Relaxed structures: amorphous Si oxynitride with 34% N

A learned potential made each cell by melting and quenching, and DFT then relaxed it at 0 K.

A cell of the glass, with its volume free (N22O43Si38), relaxed in r2SCAN+rVV10:
103
Lattice="11.0641 0 0 0 11.0641 0 0 0 11.0641" pbc="T T T"
O 10.832 1.022 0.136
N 5.094 5.317 0.05
O 4.497 8.029 0.129
O 10.098 3.487 0.176
Si 3.995 6.54 0.377
Si 9.649 2.021 0.592
Si 6.361 4.441 0.625
O 1.104 7.502 0.665
Si 10.625 10.591 0.713
Si 0.366 6.092 0.919
O 9.834 6.36 0.964
Si 8.256 8.833 1.054
O 4.633 10.331 1.069
Si 5.368 0.668 1.336
N 9.042 10.314 1.327
O 7.383 5.464 1.356
O 5.805 3.373 1.733
O 3.367 6.524 1.874
O 0.588 10.647 1.937
Si 8.667 6.113 2.066
O 6.726 0.436 2.222
N 9.118 1.891 2.232
N 4.135 1.399 2.337
N 0.921 5.409 2.408
Si 8.33 0.34 2.465
N 8.461 7.88 2.515
Si 4.535 3.028 2.694
O 3.306 4.062 2.662
Si 2.588 5.5 2.839
N 9.276 4.888 3.104
Si 9.184 3.164 3.421
Si 0.693 10.323 3.511
O 10.864 8.95 3.638
O 2.313 10.32 3.632
Si 3.348 0.53 3.672
Si 10.896 4.91 3.693
Si 9.215 8.853 3.821
N 8.668 10.568 3.941
N 10.872 3.194 4.043
O 7.77 2.914 4.197
O 5.136 3.048 4.186
O 2.376 1.727 4.335
O 2.638 5.985 4.408
O 4.592 10.835 4.431
N 0.042 0.443 4.624
Si 0.806 1.984 4.841
Si 6.422 2.626 5.041
N 11.058 5.918 5.045
Si 9.497 0.316 5.253
N 9.087 8.164 5.41
Si 1.567 6.348 5.578
O 6.732 9.42 5.726
Si 5.62 10.625 5.666
N 6.35 1.084 5.84
O 9.175 1.785 6.023
Si 10.403 7.221 6.035
O 5.517 6.317 6.247
N 0.953 7.884 6.244
O 0.887 2.375 6.435
N 6.14 3.403 6.535
Si 8.162 9.16 6.523
N 9.038 10.598 6.71
O 4.747 10.322 6.996
Si 6.114 4.986 7.055
O 2.112 5.907 7.087
O 7.713 5.271 7.18
Si 6.131 1.901 7.335
Si 8.91 1.051 7.53
O 9.916 6.644 7.473
N 3.503 8.003 7.649
Si 4.824 6.875 7.668
Si 1.889 7.505 7.652
Si 0.677 2.035 8.005
O 4.725 1.632 8.097
O 8.15 8.684 8.053
Si 8.793 5.777 8.248
Si 4.59 9.242 8.178
O 10.325 1.291 8.323
N 4.976 5.284 8.329
O 2.096 1.271 8.437
N 7.427 1.552 8.422
N 5.762 8.046 8.51
Si 3.413 2.105 8.856
O 0.684 3.31 8.974
O 9.548 4.554 8.961
O 1.158 7.926 9.035
Si 7.287 8.018 9.285
O 7.962 6.533 9.398
O 4.349 10.138 9.503
Si 4.133 4.826 9.742
N 3.474 3.319 9.865
Si 10.775 4.167 9.915
Si 7.088 1.94 10.124
O 3.084 6.088 10.134
O 6.958 3.545 10.441
Si 1.134 8.561 10.515
O 0.603 5.306 10.59
O 10.856 9.464 10.649
O 8.425 1.427 10.805
N 7.393 8.666 10.805
O 5.82 1.243 10.914
O 2.351 9.549 10.89
Si 3.963 9.509 10.95

A cell of the glass, with its volume free (N22O43Si38), relaxed in r2SCAN+rVV10:
103
Lattice="11.2116 0 0 0 11.2116 0 0 0 11.2116" pbc="T T T"
O 9.138 10.77 0.218
N 6.823 0.606 0.269
Si 3.304 9.067 0.259
O 4.087 0.845 0.583
O 7.327 8.136 0.817
N 4.92 9.587 0.813
O 0.289 10.876 0.926
Si 5.462 11.157 1.063
Si 2.622 1.687 1.189
O 9.579 5.821 1.207
N 5.892 2.998 1.331
O 3.052 3.191 1.48
N 5.043 7.017 1.511
Si 5.946 8.45 1.625
O 2.362 9.188 1.569
Si 6.971 1.687 1.729
Si 1.327 10.345 2.072
O 2.08 0.639 2.262
Si 4.479 3.345 2.307
O 7.21 5.624 2.321
N 6.005 0.525 2.572
O 8.219 2.256 2.627
Si 8.788 5.87 2.603
Si 5.716 6.024 2.757
N 4.634 4.773 3.108
O 9.017 7.353 3.2
N 6.515 8.761 3.19
O 9.013 10.06 3.229
O 4.172 2.182 3.405
N 0.625 9.659 3.428
O 9.228 4.604 3.529
Si 8.198 8.699 3.595
Si 5.015 0.892 3.888
Si 8.456 3.243 3.959
Si 10.413 10.341 4.036
O 4.048 10.825 4.07
O 10.639 0.681 4.427
N 5.718 6.537 4.409
O 7.003 3.61 4.597
Si 4.54 5.295 4.746
Si 6.105 8.152 4.797
Si 0.83 8.715 5.049
O 3.183 6.053 5.058
O 5.813 1.398 5.196
O 9.218 2.567 5.207
N 7.776 8.522 5.289
N 10.425 9.335 5.402
Si 3.669 10.117 5.478
N 0.849 7.172 5.582
O 2.155 9.603 5.591
Si 6.072 2.92 5.746
N 4.83 8.867 5.715
Si 10.39 1.587 5.755
N 4.746 4.02 5.895
O 0.486 2.479 6.112
Si 2.088 6.334 6.255
Si 9.063 8.944 6.302
O 3.921 0.1 6.551
O 9.973 0.685 7.033
N 2.027 4.751 6.998
O 6.75 2.64 7.186
Si 4.558 8.013 7.156
Si 1.288 3.234 7.317
Si 3.649 4.103 7.265
O 5.86 7.022 7.265
N 3.121 7.115 7.451
N 2.894 2.557 7.552
Si 3.258 0.928 7.735
N 9.072 9.324 7.848
O 1.898 0.125 8.141
O 7.221 4.981 8.255
Si 9.618 10.834 8.258
O 4.58 4.913 8.387
Si 7.32 3.36 8.512
Si 5.91 5.91 8.461
O 4.247 8.978 8.458
O 0.313 3.098 8.62
O 8.858 2.962 8.759
O 1.446 8.651 8.803
Si 2.943 7.992 8.904
O 8.404 0.37 9.11
O 4.201 0.882 9.097
Si 1.317 10.216 9.189
N 10.951 10.759 9.447
Si 10.245 3.082 9.61
O 6.31 3.022 9.763
N 6.003 6.87 9.924
O 7.252 9.431 9.961
O 8.677 6.915 10.166
Si 3.251 0.574 10.334
O 10.133 4.565 10.272
Si 7.362 7.865 10.407
N 2.601 10.248 10.408
Si 7.836 10.879 10.46
N 3.36 7.55 10.587
O 10.376 1.875 10.735
O 2.086 1.621 10.851
Si 9.004 5.505 10.945
Si 10.535 0.227 10.963
Si 6.17 3.916 11.124
O 7.621 4.656 11.12
O 4.836 4.899 11.136
Si 4.734 6.549 11.081

A cell of the glass, with its volume free (N22O43Si38), relaxed in r2SCAN+rVV10:
103
Lattice="11.1888 0 0 0 11.1888 0 0 0 11.1888" pbc="T T T"
N 9.882 9.421 0.015
Si 2.995 5.044 0.102
O 4.596 4.903 0.237
Si 6.415 0.96 0.529
N 1.903 8.46 0.521
Si 9.387 1.853 0.573
Si 5.661 3.749 0.585
O 7.793 1.751 0.776
N 5.135 2.087 0.837
Si 3.591 1.268 0.944
Si 7.031 9.342 0.919
O 9.932 3.32 1.082
N 10.257 0.658 1.456
N 6.186 10.683 1.472
O 2.566 5.32 1.611
Si 9.673 8.839 1.606
O 10.502 7.373 1.73
O 2.544 2.178 1.887
Si 1.04 8.405 1.872
N 8.069 8.635 1.932
O 6.344 4.314 1.976
N 3.638 0.075 2.213
Si 10.184 4.096 2.493
N 11.058 9.563 2.471
O 9.055 5.338 2.695
N 0.248 5.19 2.829
Si 5.101 10.686 2.826
Si 10.934 0.022 2.911
Si 1.808 5.8 2.918
O 1.623 7.433 3.038
Si 10.253 6.4 3.069
Si 2.645 1.105 3.175
O 7.738 2.548 3.22
O 1.159 0.595 3.47
Si 6.643 3.735 3.465
O 4.781 9.33 3.645
O 10.122 3.136 3.821
O 5.763 0.541 3.863
O 5.306 3.128 4.141
O 9.976 0.229 4.195
O 2.515 5.364 4.271
O 10.284 7.254 4.448
Si 8.66 2.982 4.504
O 3.419 1.451 4.588
O 4.421 7.024 4.603
Si 5.046 1.651 4.794
N 7.628 4.341 4.88
Si 4.825 8.536 5.057
Si 3.572 5.862 5.378
Si 9.406 0.458 5.679
O 6.306 8.755 5.652
N 8.569 1.945 5.787
O 8.187 10.571 5.795
Si 10.287 7.751 6.013
O 3.839 4.373 6.081
O 5.815 1.365 6.222
O 5.871 5.828 6.248
O 3.812 8.963 6.3
O 0.157 8.987 6.376
Si 7.108 4.755 6.46
Si 7.55 9.289 6.517
N 8.737 8.118 6.605
Si 7.261 1.859 6.893
N 3.104 6.522 6.947
N 10.471 0.47 7.02
O 10.371 6.463 7.074
N 6.814 3.377 7.508
Si 0.124 10.216 7.501
Si 3.506 4.981 7.576
Si 3.667 7.991 7.632
N 7.628 5.833 7.828
Si 8.926 6.892 7.816
Si 5.935 6.284 7.86
O 7.996 0.978 8.082
O 5.261 7.722 8.14
O 7.161 9.643 8.07
O 2.35 4.089 8.221
O 1.552 10.534 8.272
Si 9.484 0.448 8.567
N 4.926 5.074 8.574
O 4.769 10.536 8.626
N 10.109 9.987 8.719
N 4.425 2.398 8.937
Si 5.734 3.586 8.869
O 1.653 1.753 9.023
O 2.901 8.358 9.006
Si 2.743 2.921 9.25
O 9.092 7.483 9.323
Si 6.238 10.094 9.299
Si 4.69 0.785 9.496
Si 1.881 0.254 9.623
O 0.421 7.871 9.56
Si 10.182 8.618 9.731
N 6.269 0.452 10.103
N 9.747 1.048 10.201
Si 1.932 7.758 10.219
O 6.5 3.647 10.34
O 2.441 6.18 10.293
N 3.346 0.541 10.55
O 6.623 9.046 10.559
O 2.546 3.569 10.734
O 0.919 10.987 10.81
Si 10.548 11.006 11.154

A cell of the glass, with its volume free (N22O43Si38), relaxed in r2SCAN+rVV10:
103
Lattice="11.2212 0 0 0 11.2212 0 0 0 11.2212" pbc="T T T"
N 10.302 0.964 0.102
N 4.97 9.729 0.108
N 0.921 7.194 0.318
O 10.068 9.084 0.281
Si 4.649 0.16 0.445
Si 2.448 4.018 0.363
Si 5.626 2.996 0.542
O 9.519 3.422 0.637
Si 10.908 2.467 0.807
N 3.983 3.377 1.062
Si 2.201 6.318 1.088
O 7.677 8.485 1.066
Si 11.032 7.969 1.312
N 3.598 7.31 1.459
O 9.999 6.759 1.732
N 6.792 3.065 1.836
N 1.774 4.83 1.786
Si 8.48 3.453 1.901
O 4.744 0.305 2.031
O 5.997 6.949 2.296
N 0.088 2.611 2.485
Si 7.001 8.191 2.471
N 0.35 8.7 2.679
O 8.844 2.099 2.811
Si 3.937 3.599 2.811
Si 4.504 6.731 2.845
Si 1.233 3.761 2.975
N 8.748 4.772 3.044
Si 9.25 6.396 3.097
O 6.231 9.49 3.062
O 4.223 5.17 3.159
Si 5.528 10.936 3.307
Si 6.515 2.368 3.434
O 8.158 7.548 3.392
O 2.571 3.018 3.462
O 4.946 2.659 3.613
O 6.688 0.767 3.687
Si 10.205 2.028 3.751
O 0.686 4.591 4.214
Si 0.293 8.185 4.211
O 4.389 7.448 4.311
N 10.623 0.604 4.427
O 4.319 10.976 4.378
Si 8.516 4.091 4.639
N 10.267 6.753 4.631
O 7.182 3.205 4.653
O 1.475 7.125 4.754
O 9.812 3.147 4.926
Si 0.521 5.862 5.109
Si 0.365 10.92 5.279
O 0.119 9.327 5.359
O 8.303 5.341 5.647
Si 3.436 10.812 5.68
Si 4.486 8.139 5.771
O 8.358 8.141 5.769
O 5.874 9.032 5.879
O 3.292 9.214 5.898
Si 9.071 6.728 6.001
N 1.781 0.126 6.08
O 0.415 5.366 6.603
Si 7.234 8.772 6.717
O 3.962 0.488 6.959
O 4.429 7.182 7.084
O 7.917 10.094 7.358
O 9.44 6.649 7.551
Si 2.467 0.372 7.67
O 6.865 7.607 7.787
Si 0.586 5.256 8.194
Si 5.466 6.96 8.35
O 1.463 3.913 8.465
O 5.488 5.353 8.533
O 6.064 2.662 8.602
O 1.282 6.666 8.621
O 2.658 10.304 8.711
O 7.97 4.662 8.769
N 1.79 1.28 8.949
Si 8.381 10.532 8.853
O 10.544 2.375 9.028
Si 9.087 5.865 9.002
O 5.753 10.92 9.037
Si 6.46 4.188 9.11
O 10.508 5.048 9.105
N 8.02 0.984 9.239
N 10.039 10.748 9.25
Si 6.334 1.243 9.416
Si 0.913 2.673 9.355
Si 9.644 1.215 9.695
N 5.325 7.867 9.804
Si 5.969 9.502 9.943
N 7.677 9.489 9.983
Si 2.153 11.147 10.019
Si 1.836 6.894 10.101
N 8.802 6.864 10.249
O 2.838 8.165 10.198
O 6.215 4.088 10.715
N 2.654 5.515 10.757
O 1.031 10.322 10.847
Si 10.667 10.545 10.828
Si 8.472 8.282 10.898
N 5.651 1.417 10.991
N 1.095 2.982 11.06
Si 4.168 8.182 11.137
O 3.139 0.44 11.166

A cell of the glass, with its volume free (N22O43Si38), relaxed in r2SCAN+rVV10:
103
Lattice="11.1268 0 0 0 11.1268 0 0 0 11.1268" pbc="T T T"
Si 1.044 1.289 0.063
O 8.811 7.939 0.2
Si 7.575 6.98 0.554
O 6.228 7.934 0.59
N 3.937 3.987 0.679
Si 5.555 3.447 0.83
Si 2.255 3.852 0.881
O 1.37 9.511 0.865
N 5.684 10.619 0.871
Si 5.078 9.042 0.968
O 4.035 6.586 1.246
O 6.33 4.709 1.426
Si 6.765 0.714 1.493
N 1.028 0.899 1.81
O 8.173 6.261 1.856
N 5.766 2.04 1.971
Si 0.773 10.33 2.181
O 7.982 0.2 2.405
O 1.75 3.457 2.374
O 10.314 9.934 2.368
N 4.646 8.622 2.605
Si 4.625 6.857 2.729
Si 7.238 5.312 2.805
Si 1.813 1.937 2.964
O 3.379 1.548 3.08
O 7.303 3.72 3.347
O 6.065 6.389 3.255
Si 9.151 10.624 3.273
Si 4.939 1.58 3.438
O 1.48 10.013 3.672
O 5.339 11.103 3.665
O 3.707 6.113 3.825
Si 4.812 9.612 3.944
O 9.975 0.632 4.071
O 8.383 9.623 4.328
N 8.406 5.569 4.374
O 1.316 1.884 4.495
Si 8.07 3.99 4.747
O 5.19 2.196 4.939
O 9.447 3.146 4.866
O 1.681 6.597 5.025
O 5.895 8.893 5.076
N 3.619 9.302 5.139
Si 1.983 9.796 5.229
Si 9.668 1.63 5.303
Si 3.128 5.954 5.312
O 10.371 7.322 5.292
Si 9.005 6.505 5.582
Si 7.523 9.127 5.601
O 8.275 1.11 5.896
O 2.983 4.459 5.878
O 7.013 3.723 5.962
Si 1.276 1.466 6.07
Si 0.658 7.247 6.06
N 7.785 7.575 6.133
Si 4.595 8.397 6.225
O 10.822 1.559 6.408
Si 5.816 2.716 6.377
N 1.204 8.793 6.423
N 1.937 11.073 6.384
N 4.036 6.802 6.516
N 7.327 10.137 6.965
O 2.001 2.444 7.089
Si 7.736 0.645 7.344
Si 3.004 3.668 7.303
N 9.151 5.832 7.282
O 0.649 6.3 7.365
N 6.459 1.702 7.643
N 4.619 3.234 7.562
Si 7.744 6.744 7.661
Si 1.319 9.987 7.667
N 5.258 8.445 7.807
N 6.36 5.808 8.023
Si 4.883 6.71 8.091
O 11.103 10.707 8.143
Si 10.503 5.982 8.316
Si 6.716 9.216 8.287
O 8.838 0.792 8.527
O 2.379 4.39 8.608
N 7.843 8.051 8.78
Si 5.476 2.447 8.884
O 2.027 9.443 9.082
O 10.953 4.715 9.241
Si 10.061 0.053 9.274
O 10.345 7.299 9.276
O 6.495 10.283 9.434
Si 6.155 5.214 9.65
N 4.559 6.045 9.698
O 4.877 1.193 9.777
Si 1.293 4.333 9.83
Si 9.177 8.286 9.816
O 9.56 9.828 9.949
N 5.99 3.553 10.12
O 10.778 0.913 10.434
Si 5.974 0.219 10.475
O 7.364 5.905 10.474
O 2.261 0.344 10.608
Si 2.363 9.845 10.677
N 1.366 2.916 10.858
O 3.796 9.138 11.03
O 7.223 1.125 11.083
N 1.953 5.337 11.086
Si 3.655 5.621 11.119
